Relaxed surfaces of C6Ca2Zn2ClK (P3m1)

Miller indices refer to the conventional cell with roughly a = 4.3 Å, c = 12.3 Å. A slab's termination, or an adsorbate's site, needn't be the most stable one. Unless it was free, the lattice is the bulk crystal's, which may come from another functional.

A (0001) slab (12 C, 4 Ca, 2 Cl, 2 K and 4 Zn atoms), relaxed in r2SCAN+rVV10 with the first 8 atoms held:
24
Lattice="4.3028 0 0 0 7.4528 0 0 0 28.0697" pbc="T T F"
Ca 0 0 12.684
Ca 2.151 3.726 12.684
Zn 2.151 1.242 14.649
Zn 0 2.484 14.584
Zn 0 4.969 14.649
Zn 2.151 6.211 14.584
Ca 0 0 16.507
Ca 2.151 3.726 16.507
K 0 4.974 7.681
C 1.434 0.013 10.303
C 2.869 0.013 10.303
C 0.717 1.251 10.303
C 3.586 1.251 10.303
C 1.435 2.491 10.304
C 2.868 2.491 10.304
C 0.718 3.732 10.325
C 3.585 3.732 10.325
C 1.435 4.978 10.321
C 2.868 4.978 10.321
C 0.717 6.224 10.322
C 3.586 6.224 10.322
Cl 2.151 6.279 18.196
Cl 0 2.348 18.341
K 2.151 1.12 20.131

A (01-12) slab (48 C, 16 Ca, 8 Cl, 8 K and 16 Zn atoms), relaxed in r2SCAN+rVV10 with the first 40 atoms held:
96
Lattice="4.3028 0 0 0 29.123 0 0 0 28.3653" pbc="T T F"
Zn 2.151 6.834 12.11
Zn 2.151 21.395 12.11
C 0.717 1.874 12.173
C 3.586 1.874 12.173
Ca 0 9.065 12.226
C 0.717 16.435 12.173
C 3.586 16.435 12.173
Ca 0 23.626 12.226
Cl 2.151 11.384 12.291
Cl 2.151 25.945 12.291
K 0 13.586 12.424
K 0 28.148 12.424
C 1.434 2.509 13.24
C 2.869 2.509 13.24
C 1.434 17.071 13.24
C 2.869 17.071 13.24
Ca 0 5.781 14.183
Ca 0 20.343 14.183
C 0.717 3.145 14.307
C 3.586 3.145 14.307
Zn 2.151 8.049 14.277
C 0.717 17.707 14.307
C 3.586 17.707 14.307
Zn 2.151 22.611 14.277
Zn 0 8.741 15.311
Zn 0 23.302 15.311
C 1.434 3.781 15.374
C 2.869 3.781 15.374
Ca 2.151 10.972 15.428
C 1.434 18.343 15.374
C 2.869 18.343 15.374
Ca 2.151 25.534 15.428
Cl 0 13.291 15.492
Cl 0 27.852 15.492
K 2.151 0.932 15.626
K 2.151 15.494 15.626
C 0.717 4.417 16.441
C 3.586 4.417 16.441
C 0.717 18.978 16.441
C 3.586 18.978 16.441
Ca 0 2.018 7.733
K 2.151 11.308 7.812
Zn 2.151 19.26 7.846
C 0.663 28.635 7.844
C 3.64 28.635 7.844
Zn 2.151 4.316 7.916
C 0.655 13.685 8.136
C 3.648 13.685 8.136
K 2.151 26.283 8.191
Zn 0 4.919 8.848
C 1.441 0.071 8.913
C 2.862 0.071 8.913
Zn 0 19.719 8.861
Cl 0 9.266 8.97
Ca 2.151 7.273 9.124
C 1.436 14.432 9.054
C 2.867 14.432 9.054
Ca 2.151 22.024 9.187
Cl 0 24.121 9.224
C 0.712 0.646 10.018
C 3.591 0.646 10.018
C 0.716 15.157 10.044
C 3.587 15.157 10.044
Ca 2.151 18.465 10.923
Ca 2.151 3.885 10.956
C 1.436 1.255 11.102
C 2.867 1.255 11.102
Zn 0 6.103 11.093
C 1.438 15.812 11.103
C 2.865 15.812 11.103
Zn 0 20.694 11.117
Ca 2.151 22.134 17.249
Ca 2.151 7.638 17.361
C 1.437 4.998 17.54
C 2.866 4.998 17.54
Zn 0 9.968 17.544
C 1.435 19.572 17.531
C 2.868 19.572 17.531
Zn 0 24.489 17.51
Ca 0 12.903 18.355
Ca 0 27.353 18.379
Zn 2.151 10.617 18.458
Cl 2.151 14.652 18.543
Zn 2.151 24.985 18.527
Cl 2.151 29.043 18.5
C 0.712 5.632 18.601
C 3.591 5.632 18.601
C 0.731 20.273 18.569
C 3.572 20.273 18.569
C 1.49 6.35 19.561
C 2.813 6.35 19.561
C 1.442 21.039 19.567
C 2.861 21.039 19.567
Ca 0 22.937 20.165
K 0 8.588 20.729
K 0 19.3 21.196

A (10-12) slab (24 C, 8 Ca, 4 Cl, 4 K and 8 Zn atoms), relaxed in r2SCAN+rVV10 with the first 21 atoms held:
48
Lattice="4.3028 0 0 0 14.5615 0 0 0 28.4831" pbc="T T F"
Ca 0 1.436 12.113
C 0.717 8.806 12.166
C 3.586 8.806 12.166
Zn 2.151 13.71 12.196
K 2.151 5.322 12.982
C 1.434 8.171 13.233
C 2.869 8.171 13.233
Zn 0 13.13 13.296
Ca 2.151 10.807 13.358
Cl 2.151 2.483 14.183
C 0.717 7.535 14.3
C 3.586 7.535 14.3
Ca 2.151 14.09 15.314
C 1.434 6.899 15.368
C 2.869 6.899 15.368
Zn 0 11.803 15.397
K 0 3.415 16.183
C 0.717 6.264 16.435
C 3.586 6.264 16.435
Zn 2.151 11.223 16.498
Ca 0 8.9 16.559
K 0 8.205 7.919
Cl 2.151 6.032 8.435
C 1.479 10.73 9.023
C 2.824 10.73 9.023
Zn 0 1.19 9.054
Ca 2.151 3.513 9.314
Ca 0 12.638 9.687
C 0.717 10.036 10.022
C 3.586 10.036 10.022
Zn 2.151 0.533 10.059
C 1.438 9.409 11.091
C 2.865 9.409 11.091
Cl 0 4.205 11.235
C 1.437 5.64 17.503
C 2.866 5.64 17.503
Cl 0 0.584 17.578
Ca 0 12.28 18.364
C 0.714 5.038 18.592
C 3.589 5.038 18.592
Zn 2.151 9.997 18.702
Zn 0 9.274 19.608
C 1.443 4.381 19.652
C 2.86 4.381 19.652
Ca 2.151 7.026 19.745
K 2.151 1.372 20.035
C 0.652 3.678 20.613
C 3.651 3.678 20.613

A (0001) slab (6 C, 2 Ca, 1 Cl, 1 K and 2 Zn atoms), relaxed in r2SCAN+rVV10 with the first 3 atoms held:
12
Lattice="4.3028 0 0 -2.1514 3.7264 0 0 0 25.4935" pbc="T T F"
Zn 0 2.484 12.008
Zn 2.151 1.242 12.073
Ca 0 0 13.93
C 1.433 0 7.713
C 2.87 0 7.713
C -0.717 1.241 7.713
C 0.717 1.241 7.713
C -1.435 2.485 7.713
C 1.435 2.485 7.713
Ca 0 0 10.119
Cl 0 2.484 15.834
K 2.151 1.242 17.824

A (10-14) slab (30 C, 10 Ca, 5 Cl, 5 K and 10 Zn atoms), relaxed in r2SCAN+rVV10 with the first 24 atoms held:
60
Lattice="4.3028 0 0 0 19.4594 0 0 0 28.0085" pbc="T T F"
C 0.717 3.26 12.149
C 3.586 3.26 12.149
Zn 2.151 9.784 12.193
Ca 2.151 6.66 12.335
K 0 18.209 12.571
Cl 0 15.133 12.771
C 1.434 2.308 12.948
C 2.869 2.308 12.948
Ca 0 11.971 12.867
Zn 0 8.874 13.042
C 0.717 1.357 13.746
C 3.586 1.357 13.746
C 1.434 0.406 14.544
C 2.868 0.406 14.544
Zn 0 6.929 14.589
Ca 0 3.805 14.731
K 2.151 15.354 14.967
Cl 2.151 12.279 15.167
Ca 2.151 9.117 15.263
C 0.717 18.913 15.343
C 3.586 18.913 15.343
Zn 2.151 6.02 15.437
C 1.434 17.962 16.141
C 2.869 17.962 16.141
K 0 4.97 7.22
Cl 0 2.245 8.074
C 1.484 8.091 8.337
C 2.819 8.091 8.337
C 0.715 7.067 8.984
C 3.588 7.067 8.984
Ca 0 9.648 9.581
C 1.436 6.073 9.735
C 2.867 6.073 9.735
K 2.151 1.425 9.881
Zn 0 12.784 9.899
C 0.714 5.12 10.528
C 3.589 5.12 10.528
Cl 2.151 17.593 10.598
Zn 2.151 11.822 10.654
Ca 2.151 14.857 10.675
C 1.437 4.188 11.33
C 2.866 4.188 11.33
C 0.714 17.018 16.941
C 3.588 17.018 16.941
Ca 2.151 0.956 17.115
Zn 2.151 4.16 17.058
Cl 0 9.227 17.315
Ca 0 6.357 17.586
C 1.437 16.08 17.759
C 2.866 16.08 17.759
Zn 0 3.159 17.893
K 0 12.204 17.858
C 0.707 15.113 18.547
C 3.596 15.113 18.547
C 1.502 14.166 19.268
C 2.801 14.166 19.268
Zn 0 1.15 19.453
Ca 0 17.525 19.531
Ca 2.151 3.335 20.003
Zn 2.151 0.185 20.083

A (20-23) slab (42 C, 14 Ca, 7 Cl, 7 K and 14 Zn atoms), relaxed in r2SCAN+rVV10 with the first 36 atoms held:
84
Lattice="4.3028 0 0 2.1514 27.4034 0 0 0 29.0785" pbc="T T F"
C 3.586 23.314 12.41
C 5.02 23.314 12.41
Zn 4.303 14.292 12.46
Ca 4.303 2.54 12.651
Ca 2.151 11.992 12.793
Cl 2.151 18.283 12.883
Zn 2.151 0.278 13.001
C 1.434 9.359 12.977
C 2.869 9.359 12.977
K 2.151 6.5 13.06
C 2.869 22.807 13.544
C 5.737 22.807 13.544
C 0.717 8.852 14.111
C 3.586 8.852 14.111
Zn 2.151 27.234 14.162
Ca 2.151 15.481 14.352
Ca 4.303 24.933 14.494
Cl 2.151 3.822 14.584
Zn 4.303 13.219 14.702
C 3.586 22.301 14.678
C 5.02 22.301 14.678
K 4.303 19.442 14.761
C 1.434 8.346 15.246
C 2.869 8.346 15.246
C 2.868 21.794 15.812
C 5.737 21.794 15.812
Zn 2.151 12.772 15.863
Ca 2.151 1.019 16.053
Ca 4.303 10.471 16.195
Cl 4.303 16.763 16.286
C 0.717 7.839 16.379
C 3.586 7.839 16.379
Zn 2.151 26.161 16.403
K 4.303 4.98 16.463
C 3.586 21.287 16.947
C 5.02 21.287 16.947
K 4.303 8.386 7.837
Cl 2.151 6.32 8.185
K 2.151 21.709 9.36
C 3.658 10.582 9.535
C 4.948 10.582 9.535
Ca 2.151 4.133 9.642
Zn 4.303 1.856 9.66
Cl 4.303 19.536 9.891
C 3.631 24.336 10.179
C 4.974 24.336 10.179
Ca 2.151 26.298 10.591
Zn 2.151 1.339 10.726
C 1.447 10.265 10.667
C 2.856 10.265 10.667
Ca 4.303 17.235 11.238
C 2.867 23.788 11.268
C 5.739 23.788 11.268
Cl 4.303 5.192 11.42
Zn 2.151 14.846 11.379
C 3.589 9.833 11.831
C 5.017 9.833 11.831
C 1.439 7.342 17.514
C 2.864 7.342 17.514
Ca 4.303 14.078 17.625
Zn 4.303 25.674 17.564
Ca 2.151 23.435 17.978
C 2.867 20.793 18.088
C 5.739 20.793 18.088
Cl 4.303 2.349 18.208
Zn 2.151 11.828 18.184
C 0.714 6.878 18.667
C 3.589 6.878 18.667
K 2.151 17.908 18.96
Zn 4.303 11.186 19.152
C 3.584 20.44 19.287
C 5.021 20.44 19.287
Ca 2.151 27.039 19.258
Ca 2.151 8.992 19.571
C 1.445 6.349 19.798
C 2.857 6.349 19.798
Zn 4.303 24.853 19.948
C 2.835 20.413 20.522
C 5.771 20.413 20.522
K 2.151 3.383 20.587
C 0.652 5.747 20.828
C 3.651 5.747 20.828
Zn 2.151 24.402 20.996
Ca 4.303 21.992 21.554

A (01-12) slab (24 C, 8 Ca, 4 Cl, 4 K and 8 Zn atoms), relaxed in r2SCAN+rVV10 with the first 16 atoms held:
48
Lattice="4.3028 0 0 0 14.5615 0 0 0 27.5498" pbc="T T F"
Ca 0 5.781 11.924
C 0.717 3.145 12.049
C 3.586 3.145 12.049
Zn 2.151 8.049 12.019
C 1.434 3.781 13.116
C 2.869 3.781 13.116
Zn 0 8.741 13.053
Ca 2.151 10.972 13.169
Cl 0 13.291 13.234
K 2.151 0.932 13.367
C 0.717 4.417 14.183
C 3.586 4.417 14.183
Ca 2.151 7.688 15.125
C 1.434 5.053 15.25
C 2.868 5.053 15.25
Zn 0 9.956 15.22
C 0.67 2.183 7.376
C 3.633 2.183 7.376
Ca 2.151 4.176 7.474
C 1.436 1.922 8.57
C 2.867 1.922 8.57
Zn 0 6.329 8.765
K 0 13.917 8.817
Zn 2.151 6.9 9.739
C 0.712 2.156 9.802
C 3.591 2.156 9.802
Cl 2.151 11.536 9.975
Ca 0 9.329 10.071
C 1.439 2.595 10.951
C 2.864 2.595 10.951
Ca 0 12.876 16.218
C 0.714 5.683 16.314
C 3.589 5.683 16.314
Zn 2.151 10.648 16.303
Cl 2.151 0.813 16.352
K 0 2.916 16.645
C 1.436 6.254 17.417
C 2.867 6.254 17.417
Zn 2.151 11.977 18.412
C 0.715 6.882 18.496
C 3.588 6.882 18.496
Ca 0 9.571 18.734
Ca 2.151 0.341 19.161
Zn 0 12.749 19.236
C 1.479 7.696 19.405
C 2.824 7.696 19.405
Cl 0 2.495 19.627
K 2.151 4.958 20.157

A (10-15) slab (30 C, 10 Ca, 5 Cl, 5 K and 10 Zn atoms), relaxed in r2SCAN+rVV10 with the first 21 atoms held:
60
Lattice="4.3028 0 0 2.1514 22.4419 0 0 0 25.7041" pbc="T T F"
C 0.717 5.921 11.433
C 3.586 5.921 11.433
Zn 4.303 13.47 11.535
Ca 4.303 16.567 11.693
Cl 4.303 19.722 11.934
K 2.151 0.359 12.064
C 1.434 4.889 12.126
C 2.868 4.889 12.126
Ca 4.303 8.249 12.674
C 0.717 3.858 12.818
C 3.586 3.858 12.818
Zn 4.303 11.371 12.866
C 1.434 2.827 13.51
C 2.869 2.827 13.51
Zn 2.151 10.376 13.613
Ca 2.151 13.474 13.77
Cl 2.151 16.628 14.012
K 2.151 19.708 14.141
C 0.717 1.795 14.203
C 3.586 1.795 14.203
Ca 2.151 5.156 14.751
K 2.151 6.825 7.664
Cl 2.151 4.018 8.051
C 1.446 11.304 8.294
C 2.856 11.304 8.294
Ca 4.303 13.339 8.361
C 3.571 10.126 8.718
C 5.034 10.126 8.718
Zn 4.303 17.382 8.674
Zn 2.151 16.423 9.33
C 1.43 9.05 9.358
C 2.873 9.05 9.358
K 4.303 3.173 9.821
Ca 2.151 19.444 9.795
C 3.587 7.989 10.039
C 5.019 7.989 10.039
Cl 2.151 22.192 10.05
C 1.435 6.953 10.731
C 2.868 6.953 10.731
Ca 2.151 11.325 10.748
Zn 2.151 14.443 10.744
C 1.437 0.797 14.942
C 2.866 0.797 14.942
Zn 2.151 8.369 15.014
Zn 4.303 7.296 15.738
C 2.866 22.232 15.665
C 5.739 22.232 15.665
Ca 4.303 10.492 15.786
Cl 4.303 13.385 15.846
C 3.587 21.194 16.349
C 5.019 21.194 16.349
K 4.303 16.354 16.518
Ca 4.303 2.168 16.786
C 2.864 20.095 16.91
C 5.742 20.095 16.91
Zn 4.303 5.18 17.104
C 3.649 18.97 17.268
C 4.957 18.97 17.268
Zn 2.151 4.164 17.646
Ca 2.151 7.292 17.865

A (10-10) slab (18 C, 6 Ca, 3 Cl, 3 K and 6 Zn atoms), relaxed in r2SCAN+rVV10 with the first 12 atoms held:
36
Lattice="4.3028 0 0 0 12.5097 0 0 0 25.497" pbc="T T F"
Ca 2.151 2.289 11.506
Ca 2.151 6.112 11.506
C 0.717 12.471 11.507
C 3.586 12.471 11.507
Zn 0 4.189 12.749
Cl 0 8.071 12.749
C 1.434 12.471 12.748
C 2.869 12.471 12.748
Zn 2.151 4.254 13.991
K 2.151 9.895 13.991
C 0.717 12.471 13.991
C 3.586 12.471 13.991
Ca 0 2.368 7.497
C 1.476 0.493 7.864
C 2.826 0.493 7.864
Ca 0 6.166 8.126
C 0.717 0.107 9.018
C 3.586 0.107 9.018
Zn 2.151 4.209 8.983
Cl 2.151 7.962 9.151
K 0 9.937 9.982
Zn 0 4.186 10.25
C 1.435 12.492 10.263
C 2.868 12.492 10.263
Ca 0 6.273 15.171
C 1.439 12.422 15.235
C 2.864 12.422 15.235
Ca 0 2.259 15.309
Cl 2.151 8.009 16.231
Zn 2.151 4.241 16.456
C 0.708 12.227 16.465
C 3.595 12.227 16.465
Zn 0 4.301 17.59
C 1.5 11.898 17.608
C 2.803 11.898 17.608
K 0 9.539 18.154
